Relaxed structures from a DFT study of interstitial H in amorphous In-Ga-Zn oxide (In:Ga:Zn = 2:3:1)

They can include metastable forms and reference structures, such as a clean host or a free molecule. Learned potentials proposed many of the starting structures, and made any amorphous part.

A periodic cell (Ga36HIn24O102Zn12, charge -1), relaxed in HSE06:
175
Lattice="12.9499 0 0 0 12.9499 0 0 0 12.9499" pbc="T T T"
O 11.751 9.649 0.082
In 11.593 3.192 0.228
O 0.246 6.958 0.195
O 7.938 6.448 0.304
Ga 0.356 12.904 0.379
Zn 9.984 10.354 0.501
O 0.276 1.911 0.581
O 6.252 8.826 0.554
O 4.973 0.784 0.671
Zn 9.532 5.562 0.806
O 6.728 11.411 0.988
In 6.495 5.211 1.115
O 1.551 11.649 1.253
O 3.083 5.558 1.402
O 10.055 2.027 1.498
O 2.626 2.541 1.575
Ga 8.291 2.513 1.59
O 5.444 3.45 1.57
In 12.246 8.379 1.649
O 9.504 11.978 1.556
In 3.018 0.287 1.668
O 12.471 4.346 1.823
O 12.152 12.621 1.838
In 1.108 5.776 1.907
O 10.427 6.839 1.89
O 1.927 8.454 1.869
Ga 7.795 12.463 1.98
In 3.936 7.734 2.082
Ga 6.581 9.817 2.084
O 8.213 4.27 2.19
O 10.228 9.533 2.306
O 7.392 1.182 2.504
O 5.635 6.501 2.507
Ga 10.878 0.783 2.569
Zn 5.478 1.357 2.678
In 0.763 2.554 2.651
In 3.726 4.016 2.758
O 4.923 9.579 2.841
Ga 9.508 8.006 3.025
O 7.723 8.452 2.962
O 4.39 12.56 3.046
O 0.013 6.966 3.139
Zn 11.466 5.739 3.249
In 0.603 11.686 3.176
O 1.656 0.663 3.322
O 12.883 9.634 3.284
Ga 9.624 11.025 3.31
O 7.676 11.174 3.395
O 12 1.946 3.539
O 1.611 4.254 3.65
Ga 6.713 7.148 3.836
Ga 1.638 8.746 3.78
Ga 4.12 10.924 3.826
O 4.436 2.288 4.037
O 10.242 12.681 3.983
Ga 8.478 4.264 4.067
O 3.102 7.627 4.06
O 2.311 10.613 4.202
O 9.256 2.506 4.401
O 10.28 4.894 4.517
O 8.11 6.103 4.461
O 10.584 7.586 4.512
O 4.353 4.89 4.571
Zn 2.922 1.249 4.741
O 10.035 10.173 4.881
In 11.178 3.022 5.056
O 7.064 3.463 5.069
In 11.864 9.217 5.15
Zn 6.99 11.606 5.22
O 12.631 11.586 5.231
Ga 5.244 3.472 5.349
O 5.914 7.743 5.335
O 5.063 11.126 5.392
Ga 1.385 4.385 5.524
Ga 11.062 12.569 5.648
Ga 8.09 1.993 5.726
Ga 9.594 6.51 5.654
In 4.005 6.669 5.735
O 0.87 8.737 5.655
O 7.14 0.467 5.855
O 2.215 2.838 6.009
O 12.518 4.319 6.029
O 2.356 0.196 6.25
O 11.296 1.331 6.269
O 1.973 5.952 6.29
In 1.452 11.31 6.328
O 8.772 8.05 6.599
Ga 9.477 9.97 6.627
O 7.662 10.338 6.622
Ga 6.904 8.355 6.76
O 5.166 2.445 6.943
O 5.344 5.115 6.949
Ga 1.084 7.445 6.943
Ga 4.487 10.758 7.071
O 10.162 11.792 7.065
H 6.096 5.671 7.254
O 9.984 5.836 7.335
O 11.207 9.418 7.282
Zn 5.982 0.721 7.409
Ga 1.906 1.646 7.352
O 8.862 2.464 7.378
O 2.813 10.22 7.414
O 12.326 7.015 7.541
Ga 12.015 5.15 7.665
O 5.599 9.359 7.721
O 6.962 6.965 8.128
In 10.881 1.861 8.205
Ga 5.028 3.78 8.202
O 5.248 12.041 8.186
O 0.613 11.579 8.333
O 0.324 1.742 8.358
Ga 8.812 6.897 8.429
In 4.252 7.853 8.442
Zn 6.807 10.767 8.369
In 11.545 11.168 8.54
O 0.672 4.832 8.629
O 1.902 7.811 8.56
O 2.921 1.156 8.841
O 11.267 3.823 8.805
Ga 7.837 2.656 8.921
O 7.177 0.933 9.047
O 3.386 3.88 8.964
Ga 11.597 8.028 8.968
O 6.524 3.915 9.241
In 2.386 5.753 9.159
O 9.722 8.418 9.266
O 11.26 0.213 9.364
In 1.957 9.914 9.46
In 1.061 0.262 9.749
O 12.585 9.448 9.7
O 8.086 10.962 9.696
Zn 0.186 3.362 9.763
Zn 4.321 12.777 9.893
O 8.631 5.874 9.993
O 4.386 6.238 9.986
O 3.877 9.213 9.99
Ga 3.191 2.507 10.187
O 9.153 2.874 10.152
In 6.511 5.892 10.252
O 11.64 6.637 10.308
O 2.56 11.841 10.316
Ga 7.526 12.636 10.358
In 10.3 4.759 10.497
Ga 9.234 9.753 10.466
O 4.738 1.689 10.734
O 10.699 10.918 10.691
O 1.383 2.189 10.825
O 6.554 7.904 11.002
O 1.809 6.041 11.145
O 5.922 12.159 11.078
Ga 10.809 12.877 11.121
O 8.909 0.182 11.431
O 12.345 4.313 11.479
Ga 0.008 6.072 11.491
Ga 12.466 10.223 11.47
O 1.347 9.753 11.659
O 12.649 12.241 11.676
Ga 9.103 2.072 11.799
In 4.884 9.041 11.769
O 10.92 1.628 11.887
O 3.275 3.506 11.998
O 5.694 4.911 12.117
In 3.652 5.64 12.112
O 8.906 9.286 12.197
Zn 2.439 11.336 12.255
In 5.343 2.636 12.499
O 9.85 4.176 12.521
Ga 7.579 8.051 12.519
O 2.23 0.486 12.657
Ga 1.962 2.339 12.681
O 7.586 2.401 12.814
O 3.707 7.661 12.834
Zn 1.811 8.295 12.842
O 4.19 10.776 12.773
Ga 5.429 12.108 12.832

A periodic cell (Ga36HIn24O102Zn12, charge -1), relaxed in r2SCAN:
175
Lattice="12.9499 0 0 0 12.9499 0 0 0 12.9499" pbc="T T T"
O 11.776 9.634 0.007
O 7.907 6.309 0.147
In 11.655 3.139 0.179
O 0.224 6.898 0.159
Ga 0.344 12.8 0.333
Zn 10.022 10.369 0.437
O 0.296 1.767 0.546
O 6.342 8.745 0.582
O 5.033 0.714 0.702
Zn 9.553 5.532 0.821
O 6.766 11.343 0.911
O 1.507 11.514 1.149
In 6.525 5.116 1.246
O 3.088 5.485 1.441
O 10.096 2.003 1.461
O 9.51 11.982 1.494
In 3.055 0.1 1.623
O 2.665 2.408 1.585
Ga 8.335 2.474 1.6
In 12.236 8.328 1.591
O 5.468 3.324 1.714
O 12.619 4.151 1.752
O 1.867 8.363 1.842
O 12.129 12.532 1.8
In 1.068 5.682 1.876
O 10.396 6.813 1.933
Ga 7.787 12.443 1.905
In 3.904 7.654 2.078
Ga 6.619 9.792 2.1
O 8.276 4.247 2.2
O 10.183 9.519 2.227
Ga 10.893 0.739 2.53
O 7.415 1.147 2.503
O 5.624 6.442 2.547
Zn 5.49 1.32 2.689
In 0.813 2.408 2.666
O 4.918 9.485 2.723
In 3.696 3.896 2.79
O 7.699 8.422 3.022
O 0.025 6.9 3.131
Ga 9.498 8.035 3.062
In 0.599 11.585 3.127
O 4.421 12.469 3.079
O 12.818 9.573 3.235
Ga 9.616 11.027 3.246
O 1.713 0.483 3.268
O 7.652 11.166 3.344
Zn 11.422 5.915 3.525
O 12.025 1.847 3.555
O 1.667 4.141 3.686
Ga 1.593 8.699 3.758
Ga 4.127 10.778 3.776
Ga 6.681 7.117 3.879
O 10.199 12.681 3.948
O 3.097 7.599 4.045
O 4.357 2.098 4.096
Ga 8.489 4.239 4.099
O 2.313 10.521 4.069
O 9.259 2.473 4.382
O 8.078 6.065 4.467
O 10.585 7.553 4.537
O 4.468 4.763 4.606
O 10.269 4.869 4.615
Zn 3.078 0.703 4.767
O 9.97 10.123 4.79
In 11.21 3.004 5.035
O 7.028 3.419 5.023
In 11.848 9.28 5.163
O 12.561 11.518 5.212
Zn 6.933 11.666 5.171
Ga 5.201 3.233 5.308
O 5.21 10.723 5.259
O 5.787 7.64 5.366
Ga 1.466 4.397 5.538
In 3.971 6.519 5.594
O 0.835 8.712 5.586
Ga 11.044 12.604 5.607
Ga 8.077 1.976 5.71
Ga 9.455 6.603 5.72
O 6.983 0.528 5.837
H 3.692 12.49 5.904
O 1.532 0.703 6.038
O 12.598 4.287 6.033
O 1.954 6.072 6.154
O 11.255 1.342 6.284
O 8.614 8.203 6.309
O 2.526 3.243 6.41
In 1.346 11.665 6.431
Ga 9.378 9.995 6.54
Ga 6.796 8.555 6.632
O 7.562 10.439 6.647
Ga 1.104 7.513 6.918
Ga 4.349 10.921 6.878
O 10.084 11.781 6.96
O 5.318 2.733 7.075
O 11.112 9.392 7.261
Ga 1.773 1.922 7.384
O 8.826 2.501 7.351
O 9.771 6.016 7.415
O 2.67 10.408 7.359
Zn 5.901 0.837 7.465
O 12.355 6.997 7.519
O 4.431 5.944 7.605
O 5.353 9.383 7.624
Ga 12.225 5.132 7.687
O 5.188 12.088 8.125
In 10.867 1.949 8.222
Ga 4.968 4.199 8.173
O 6.947 7.388 8.178
O 2.149 7.837 8.404
Zn 6.631 10.76 8.375
O 0.458 11.735 8.352
O 0.21 1.892 8.479
In 11.43 11.19 8.497
Ga 8.684 6.967 8.57
O 11.236 3.956 8.736
O 0.81 4.868 8.683
O 2.845 1.165 8.752
Ga 7.774 2.751 8.862
Ga 11.53 8.042 8.886
In 5.033 7.781 8.995
O 7.11 1.024 9.06
In 2.581 5.839 9.075
O 3.47 3.92 9.168
O 6.545 4.118 9.155
O 11.037 0.215 9.293
O 9.671 8.456 9.256
In 2.107 9.806 9.39
O 12.581 9.435 9.599
O 8.028 10.98 9.614
In 1.057 0.268 9.751
Zn 0.27 3.402 9.827
Zn 4.307 12.71 9.879
O 9.096 2.958 10.119
O 8.615 5.947 10.126
O 4.024 9.208 10.114
Ga 3.233 2.439 10.172
O 2.581 11.774 10.241
O 4.536 6.169 10.268
O 11.635 6.66 10.266
Ga 7.507 12.665 10.302
Ga 9.175 9.798 10.431
In 10.333 4.806 10.476
In 6.633 5.662 10.682
O 10.669 10.917 10.663
O 4.717 1.563 10.778
O 1.436 2.144 10.852
O 6.541 7.87 10.99
O 5.921 12.072 11.024
O 1.859 6.149 11.08
Ga 10.768 12.874 11.076
O 8.863 0.205 11.42
O 12.398 4.316 11.429
Ga 0.052 6.09 11.4
Ga 12.487 10.177 11.368
O 1.377 9.668 11.564
O 12.657 12.222 11.58
O 10.917 1.646 11.796
Ga 9.093 2.111 11.757
In 4.912 9.05 11.959
O 3.3 3.441 12.068
In 3.6 5.563 12.171
O 8.914 9.28 12.163
Zn 2.434 11.274 12.176
O 5.677 4.739 12.305
O 9.899 4.171 12.503
Ga 7.642 8.004 12.49
O 2.313 0.386 12.613
In 5.317 2.548 12.568
Ga 1.998 2.232 12.7
O 7.597 2.42 12.826
Zn 1.797 8.243 12.807
Ga 5.462 12.082 12.786
O 3.705 7.611 12.878
O 4.165 10.8 12.865

A periodic cell (Ga36HIn24O102Zn12, charge -1), relaxed in HSE06:
175
Lattice="12.9499 0 0 0 12.9499 0 0 0 12.9499" pbc="T T T"
O 11.782 9.619 -0.001
In 11.663 3.131 0.163
O 7.896 6.311 0.175
O 0.222 6.899 0.154
Ga 0.333 12.793 0.338
Zn 10.02 10.341 0.434
O 0.299 1.752 0.532
O 6.357 8.765 0.562
O 5.021 0.711 0.697
Zn 9.545 5.54 0.827
O 6.749 11.352 0.936
O 1.503 11.521 1.145
In 6.518 5.109 1.252
O 3.077 5.474 1.445
O 10.1 1.997 1.465
O 9.505 11.962 1.489
In 3.038 0.104 1.625
O 2.662 2.395 1.588
Ga 8.342 2.469 1.602
In 12.236 8.326 1.591
O 5.449 3.332 1.708
O 12.673 4.129 1.698
O 1.876 8.347 1.842
O 12.139 12.535 1.817
In 1.064 5.684 1.853
O 10.397 6.824 1.938
Ga 7.795 12.436 1.915
In 3.902 7.647 2.088
Ga 6.617 9.788 2.094
O 8.261 4.236 2.207
O 10.191 9.518 2.232
Ga 10.915 0.754 2.539
O 7.412 1.142 2.488
O 5.634 6.451 2.538
In 0.813 2.412 2.65
Zn 5.484 1.313 2.675
O 4.923 9.479 2.724
In 3.682 3.888 2.789
O 7.702 8.426 3.016
O 0.026 6.892 3.104
Ga 9.5 8.043 3.063
In 0.612 11.569 3.125
O 4.4 12.461 3.063
O 12.82 9.567 3.233
Ga 9.631 11.034 3.239
O 1.695 0.479 3.257
O 7.669 11.169 3.353
O 12.027 1.888 3.545
Zn 11.412 5.951 3.546
O 1.667 4.12 3.692
Ga 1.597 8.686 3.753
Ga 4.123 10.775 3.77
Ga 6.685 7.123 3.874
O 10.226 12.683 3.942
O 3.103 7.588 4.045
O 2.316 10.494 4.029
O 4.363 2.095 4.098
Ga 8.496 4.242 4.101
O 9.262 2.482 4.402
O 8.082 6.069 4.458
O 10.577 7.567 4.545
O 4.466 4.756 4.594
O 10.274 4.866 4.608
Zn 3.054 0.712 4.748
O 10.005 10.147 4.788
In 11.211 3.012 5.034
O 7.039 3.429 5.035
In 11.862 9.295 5.168
O 12.594 11.525 5.226
Zn 6.93 11.673 5.175
Ga 5.213 3.236 5.297
O 5.194 10.743 5.263
O 5.788 7.628 5.365
Ga 1.465 4.398 5.536
In 3.973 6.504 5.586
O 0.823 8.673 5.57
Ga 11.062 12.601 5.603
Ga 8.082 1.989 5.727
Ga 9.432 6.628 5.722
O 6.992 0.54 5.841
H 3.586 12.405 5.866
O 12.601 4.283 6.041
O 1.537 0.74 6.052
O 1.958 6.073 6.147
O 11.259 1.347 6.271
O 8.596 8.233 6.26
O 2.52 3.271 6.437
Ga 9.382 10.002 6.522
In 1.351 11.718 6.471
Ga 6.791 8.563 6.624
O 7.566 10.447 6.649
Ga 1.098 7.499 6.92
Ga 4.331 10.896 6.884
O 10.102 11.78 6.952
O 5.313 2.746 7.065
O 11.107 9.398 7.26
Ga 1.775 1.948 7.399
O 8.832 2.493 7.369
O 9.729 6.038 7.41
O 2.643 10.418 7.383
Zn 5.91 0.844 7.464
O 12.354 6.986 7.539
O 4.436 5.952 7.602
O 5.346 9.377 7.621
Ga 12.246 5.119 7.7
O 5.171 12.09 8.105
In 10.892 1.949 8.205
Ga 4.966 4.205 8.167
O 6.96 7.42 8.179
O 2.13 7.825 8.414
Zn 6.627 10.773 8.36
O 0.429 11.786 8.355
O 0.213 1.898 8.495
In 11.426 11.196 8.496
Ga 8.678 6.964 8.596
O 11.226 3.957 8.732
O 0.823 4.867 8.698
O 2.845 1.18 8.759
Ga 7.779 2.755 8.873
Ga 11.532 8.041 8.898
In 5.053 7.766 8.993
O 7.106 1.03 9.066
O 6.544 4.124 9.144
In 2.585 5.842 9.091
O 3.479 3.929 9.178
O 11.001 0.225 9.28
O 9.674 8.451 9.263
In 2.135 9.783 9.407
O 12.574 9.445 9.599
O 8.005 10.975 9.628
In 1.083 0.273 9.751
Zn 0.277 3.399 9.841
Zn 4.314 12.717 9.882
O 9.071 2.986 10.147
O 8.606 5.938 10.141
O 4.038 9.175 10.115
Ga 3.241 2.451 10.179
O 2.581 11.765 10.229
O 4.535 6.165 10.268
O 11.636 6.654 10.273
Ga 7.505 12.669 10.304
Ga 9.176 9.804 10.423
In 10.33 4.803 10.48
O 10.664 10.925 10.648
In 6.624 5.639 10.685
O 4.718 1.579 10.788
O 1.452 2.135 10.855
O 6.532 7.836 10.999
O 5.923 12.1 11.035
O 1.862 6.136 11.092
Ga 10.765 12.882 11.06
O 8.863 0.21 11.41
O 12.398 4.313 11.422
Ga 0.052 6.082 11.402
Ga 12.491 10.181 11.365
O 1.382 9.662 11.555
O 12.648 12.216 11.586
O 10.906 1.644 11.799
Ga 9.087 2.106 11.759
In 4.911 9.022 11.963
O 3.298 3.44 12.081
O 8.913 9.264 12.146
In 3.603 5.554 12.175
Zn 2.437 11.275 12.174
O 5.678 4.735 12.31
O 9.929 4.188 12.511
Ga 7.642 7.992 12.483
O 2.321 0.377 12.616
In 5.311 2.546 12.577
Ga 2.004 2.217 12.701
O 7.603 2.424 12.833
Zn 1.802 8.232 12.807
O 4.175 10.783 12.831
Ga 5.457 12.076 12.792
O 3.715 7.592 12.889

A periodic cell (Ga36HIn24O102Zn12, charge -1), relaxed in r2SCAN:
175
Lattice="12.9499 0 0 0 12.9499 0 0 0 12.9499" pbc="T T T"
O 11.78 9.659 0.042
O 7.935 6.333 0.138
O 0.218 6.927 0.142
In 11.631 3.144 0.176
Ga 0.346 12.821 0.406
Zn 10.011 10.36 0.454
O 0.287 1.801 0.562
O 6.324 8.755 0.578
O 5.021 0.753 0.68
Zn 9.578 5.552 0.802
O 6.792 11.352 0.939
In 6.558 5.13 1.2
O 1.545 11.598 1.265
O 3.092 5.51 1.403
O 10.124 2.01 1.487
O 9.54 11.975 1.522
O 2.651 2.439 1.587
Ga 8.358 2.48 1.575
O 5.486 3.364 1.649
In 12.249 8.368 1.619
In 3.048 0.187 1.706
O 12.591 4.21 1.744
In 1.077 5.735 1.847
O 1.878 8.347 1.828
O 10.406 6.811 1.935
Ga 7.818 12.441 1.941
O 12.171 12.574 1.901
In 3.934 7.674 2.055
Ga 6.644 9.79 2.098
O 8.298 4.248 2.186
O 10.206 9.513 2.246
O 7.442 1.159 2.493
O 5.639 6.43 2.528
Ga 10.908 0.771 2.595
Zn 5.516 1.325 2.634
In 0.775 2.496 2.642
In 3.73 3.958 2.741
O 4.976 9.456 2.787
O 7.727 8.42 3.009
O 4.512 12.448 2.998
O 0.023 6.922 3.114
Ga 9.525 8.025 3.077
O 12.842 9.615 3.264
Ga 9.652 11.018 3.271
In 0.647 11.632 3.251
O 1.72 0.609 3.432
O 7.685 11.159 3.373
Zn 11.439 5.895 3.484
O 12.042 1.89 3.606
O 1.674 4.198 3.657
Ga 1.62 8.707 3.741
Ga 4.143 10.797 3.74
Ga 6.703 7.111 3.852
O 4.422 2.225 3.977
O 3.104 7.566 4.018
O 2.356 10.497 3.996
O 10.21 12.679 3.987
Ga 8.529 4.238 4.074
O 9.284 2.452 4.391
O 8.107 6.072 4.458
O 10.619 7.552 4.546
O 4.449 4.791 4.607
O 10.284 4.867 4.605
O 10.011 10.106 4.816
Zn 2.875 1.287 4.861
O 7.092 3.438 5.016
In 11.193 2.995 5.102
Ga 5.286 3.293 5.239
In 11.913 9.297 5.2
Zn 6.961 11.64 5.191
O 5.82 7.646 5.341
O 5.118 10.89 5.308
O 12.611 11.555 5.314
H 4.584 12.805 5.355
Ga 1.4 4.35 5.506
O 0.862 8.581 5.532
In 3.98 6.545 5.582
Ga 11.039 12.581 5.65
Ga 8.08 1.944 5.703
Ga 9.519 6.563 5.706
O 6.976 0.515 5.821
O 4.021 0.236 6.047
O 12.554 4.32 6.046
O 2.117 2.744 6.055
O 2.001 5.934 6.223
O 11.303 1.318 6.338
O 8.672 8.136 6.412
Ga 6.826 8.487 6.649
Ga 9.407 9.956 6.558
O 7.569 10.366 6.617
In 1.346 12.081 6.65
Ga 1.131 7.444 6.901
O 5.266 2.818 7.007
Ga 4.325 10.851 6.973
O 10.066 11.753 6.986
Zn 5.631 0.808 7.324
O 8.812 2.483 7.342
O 11.153 9.393 7.288
O 2.592 10.528 7.339
Ga 1.581 1.63 7.419
O 9.855 5.976 7.412
O 12.383 7 7.537
O 4.455 5.987 7.579
O 5.35 9.328 7.59
Ga 12.152 5.147 7.707
Ga 4.981 4.251 8.149
O 6.943 7.346 8.202
O 5.19 11.996 8.203
In 10.785 1.923 8.273
Zn 6.665 10.741 8.346
O 2.195 7.841 8.359
Ga 8.719 6.972 8.519
In 11.422 11.181 8.533
O 0.116 1.803 8.585
O 0.47 11.663 8.601
O 0.778 4.833 8.654
O 2.802 1.165 8.783
Ga 7.708 2.688 8.834
O 11.225 3.923 8.763
Ga 11.549 8.029 8.906
O 7.019 0.981 8.991
O 3.421 3.915 9.042
In 4.972 7.771 8.964
O 6.534 4.105 9.141
In 2.535 5.834 9.065
O 10.908 0.171 9.303
O 9.684 8.456 9.254
In 2.055 9.87 9.376
O 8.035 10.967 9.611
O 12.602 9.366 9.666
Zn 0.229 3.395 9.826
In 1.077 0.253 9.95
Zn 4.345 12.711 9.92
Ga 3.229 2.48 10.135
O 9.057 2.917 10.079
O 8.621 5.949 10.083
O 3.98 9.211 10.087
O 4.517 6.143 10.227
O 11.622 6.623 10.255
O 2.638 11.79 10.318
Ga 7.48 12.666 10.263
Ga 9.179 9.79 10.437
In 10.306 4.791 10.473
In 6.638 5.688 10.622
O 4.716 1.604 10.743
O 10.685 10.896 10.694
O 1.439 2.189 10.872
O 6.522 7.882 10.984
O 1.844 6.15 11.068
O 5.932 12.083 11.07
Ga 10.741 12.858 11.098
O 8.828 0.187 11.413
O 12.39 4.312 11.444
Ga 0.037 6.085 11.406
Ga 12.49 10.174 11.397
O 1.384 9.726 11.611
O 12.643 12.25 11.648
Ga 9.064 2.085 11.72
O 10.889 1.643 11.792
In 4.907 9.082 11.922
O 3.311 3.469 12.046
In 3.615 5.587 12.146
O 8.909 9.282 12.17
O 5.7 4.77 12.258
Zn 2.46 11.295 12.252
In 5.331 2.575 12.527
O 9.88 4.176 12.492
Ga 7.623 8.017 12.485
O 2.291 0.408 12.65
Ga 2.007 2.261 12.701
O 7.603 2.425 12.813
Zn 1.8 8.249 12.788
Ga 5.47 12.093 12.833
O 3.712 7.632 12.852
O 4.19 10.792 12.906

A periodic cell (Ga36HIn24O102Zn12, charge -1), relaxed in HSE06:
175
Lattice="12.9499 0 0 0 12.9499 0 0 0 12.9499" pbc="T T T"
O 11.787 9.639 0.037
O 0.218 6.923 0.142
In 11.644 3.133 0.157
O 7.92 6.337 0.167
Ga 0.339 12.811 0.408
O 0.293 1.782 0.548
Zn 10.011 10.328 0.453
O 6.333 8.774 0.554
O 5.013 0.751 0.679
Zn 9.568 5.558 0.804
O 6.773 11.36 0.962
In 6.549 5.129 1.211
O 1.539 11.602 1.27
O 3.076 5.504 1.413
O 10.126 2.004 1.484
O 9.533 11.953 1.513
O 2.651 2.422 1.587
Ga 8.363 2.478 1.575
O 5.469 3.377 1.641
In 12.252 8.367 1.625
In 3.033 0.185 1.708
O 12.645 4.178 1.687
In 1.065 5.725 1.831
O 1.882 8.347 1.836
O 10.402 6.818 1.943
Ga 7.827 12.434 1.947
O 12.178 12.579 1.914
In 3.919 7.663 2.07
Ga 6.632 9.787 2.086
O 8.283 4.239 2.192
O 10.214 9.51 2.254
O 7.44 1.155 2.474
O 5.642 6.448 2.518
Ga 10.926 0.788 2.599
Zn 5.512 1.312 2.626
In 0.78 2.49 2.625
In 3.717 3.948 2.736
O 4.969 9.455 2.78
O 7.721 8.431 2.998
O 4.487 12.441 2.986
O 0.022 6.913 3.092
Ga 9.516 8.03 3.073
O 12.845 9.611 3.267
Ga 9.663 11.028 3.262
In 0.653 11.626 3.25
O 1.713 0.607 3.429
O 7.699 11.168 3.381
Zn 11.422 5.944 3.525
O 12.043 1.928 3.59
O 1.675 4.175 3.655
Ga 1.619 8.705 3.746
Ga 4.136 10.793 3.736
Ga 6.701 7.126 3.847
O 4.435 2.235 3.969
O 3.107 7.574 4.031
O 2.353 10.49 3.993
O 10.228 12.689 3.977
Ga 8.535 4.249 4.077
O 9.283 2.467 4.407
O 8.109 6.087 4.434
O 4.445 4.794 4.592
O 10.284 4.871 4.615
O 10.601 7.571 4.553
Zn 2.884 1.295 4.849
O 10.049 10.148 4.815
O 7.103 3.464 5.036
In 11.192 3.004 5.094
Ga 5.296 3.307 5.226
In 11.918 9.309 5.205
Zn 6.956 11.662 5.189
O 5.815 7.642 5.34
O 5.099 10.915 5.31
O 12.629 11.559 5.316
H 4.555 12.764 5.377
Ga 1.41 4.337 5.498
O 0.842 8.555 5.531
In 3.981 6.536 5.578
Ga 11.051 12.579 5.641
Ga 8.085 1.967 5.721
Ga 9.478 6.599 5.714
O 6.981 0.54 5.822
O 4.009 0.245 6.047
O 12.568 4.304 6.046
O 2.114 2.734 6.056
O 1.999 5.928 6.21
O 11.306 1.324 6.319
O 8.641 8.191 6.327
Ga 9.406 9.971 6.537
Ga 6.82 8.51 6.635
O 7.571 10.398 6.618
In 1.339 12.072 6.674
Ga 1.116 7.422 6.903
O 5.256 2.843 6.992
Ga 4.325 10.846 6.984
O 10.091 11.753 6.985
Zn 5.621 0.82 7.305
O 11.142 9.391 7.287
Ga 1.587 1.618 7.416
O 8.824 2.473 7.361
O 9.772 6.008 7.411
O 2.592 10.529 7.355
O 4.459 6 7.578
O 12.37 6.968 7.551
O 5.352 9.333 7.59
Ga 12.208 5.113 7.717
Ga 4.984 4.261 8.145
O 6.955 7.386 8.194
O 5.188 12.005 8.198
In 10.812 1.918 8.251
Zn 6.674 10.764 8.334
O 2.158 7.826 8.368
In 11.423 11.173 8.533
O 0.125 1.801 8.587
Ga 8.696 6.961 8.569
O 0.459 11.657 8.616
O 11.219 3.926 8.746
O 0.814 4.815 8.667
O 2.804 1.177 8.787
Ga 7.719 2.693 8.845
Ga 11.54 8.013 8.913
O 7.02 0.994 9.003
In 5.003 7.765 8.968
O 3.442 3.931 9.063
O 6.539 4.115 9.129
In 2.549 5.844 9.089
O 10.91 0.176 9.29
O 9.679 8.446 9.264
In 2.073 9.855 9.383
O 8.021 10.967 9.63
O 12.585 9.355 9.671
Zn 0.246 3.379 9.837
In 1.097 0.245 9.937
Zn 4.355 12.718 9.926
Ga 3.235 2.486 10.135
O 9.047 2.942 10.101
O 8.605 5.936 10.118
O 3.985 9.177 10.087
O 4.516 6.149 10.233
O 11.62 6.606 10.262
O 2.642 11.782 10.304
Ga 7.482 12.675 10.266
Ga 9.182 9.795 10.432
In 10.308 4.784 10.469
In 6.622 5.662 10.638
O 10.684 10.902 10.683
O 4.714 1.62 10.759
O 1.458 2.166 10.872
O 6.512 7.851 10.99
O 1.845 6.137 11.081
O 5.939 12.112 11.083
Ga 10.746 12.865 11.081
O 8.838 0.196 11.398
O 12.397 4.301 11.431
Ga 0.036 6.072 11.411
Ga 12.491 10.17 11.394
O 1.386 9.72 11.601
Ga 9.065 2.083 11.722
O 12.641 12.24 11.651
O 10.886 1.641 11.792
In 4.896 9.051 11.925
O 3.303 3.469 12.06
In 3.61 5.578 12.155
O 8.909 9.264 12.155
Zn 2.463 11.294 12.243
O 5.693 4.768 12.27
In 5.322 2.573 12.54
O 9.915 4.192 12.495
Ga 7.62 8.006 12.476
O 2.3 0.392 12.656
Ga 2.015 2.24 12.699
O 7.612 2.432 12.815
Zn 1.798 8.242 12.793
Ga 5.465 12.089 12.838
O 3.714 7.614 12.868
O 4.198 10.779 12.871
